Relaxed crystal structures

AgZnF3 (Pm-3m), relaxed in r2SCAN+rVV10:
{"group": "Pm-3m", "cell": {"a": 3.964}, "sites": [["Ag", "1a", 0, 0, 0], ["Zn", "1b", 0.5, 0.5, 0.5], ["F", "3c", 0, 0.5, 0.5]]}

AgZnF5 (P-1), relaxed in r2SCAN+rVV10:
{"group": "P-1", "cell": {"a": 5.419, "b": 4.911, "c": 3.801, "alpha": 70.98, "beta": 76.52, "gamma": 92.71}, "sites": [["Zn", "1a", 0, 0, 0], ["Ag", "1e", 0.5, 0.5, 0], ["F", "1b", 0, 0, 0.5], ["F", "2i", 0.3581, 0.246, 0.7729], ["F", "2i", 0.8235, 0.3588, 0.8911]]}

ZnTiF6 (R-3), relaxed in r2SCAN+rVV10:
{"group": "R-3", "cell": {"a": 4.982, "c": 13.567}, "sites": [["Zn", "3a", 0, 0, 0], ["Ti", "3b", 0, 0, 0.5], ["F", "18f", 0.0437, 0.3469, 0.0867]]}

ZnNiF6 (P312), relaxed in r2SCAN+rVV10:
{"group": "P312", "cell": {"a": 5.065, "c": 4.524}, "sites": [["Zn", "1a", 0, 0, 0], ["Ni", "1c", "1/3", "2/3", 0], ["F", "6l", 0.0482, 0.3704, 0.2203]]}

ZnNiF6 (P21/c), relaxed in r2SCAN+rVV10:
{"group": "P2_1/n", "cell": {"a": 4.843, "b": 5.147, "c": 7.113, "beta": 89.55}, "sites": [["Zn", "2a", 0, 0, 0], ["Ni", "2d", 0, 0, 0.5], ["F", "4e", 0.13, 0.9681, 0.2661], ["F", "4e", 0.6617, 0.7974, 0.0621], ["F", "4e", 0.1976, 0.6736, 0.9356]]}

ZnNiF6 (P42nm), relaxed in r2SCAN+rVV10:
{"group": "P4_2nm", "cell": {"a": 4.601, "c": 8.461}, "sites": [["Ni", "2a", 0, 0, 0], ["Zn", "2a", 0, 0, 0.3501], ["F", "4c", 0.2731, 0.2731, 0.0035], ["F", "4c", 0.3081, 0.3081, 0.3497], ["F", "4c", 0.3147, 0.3147, 0.6541]]}
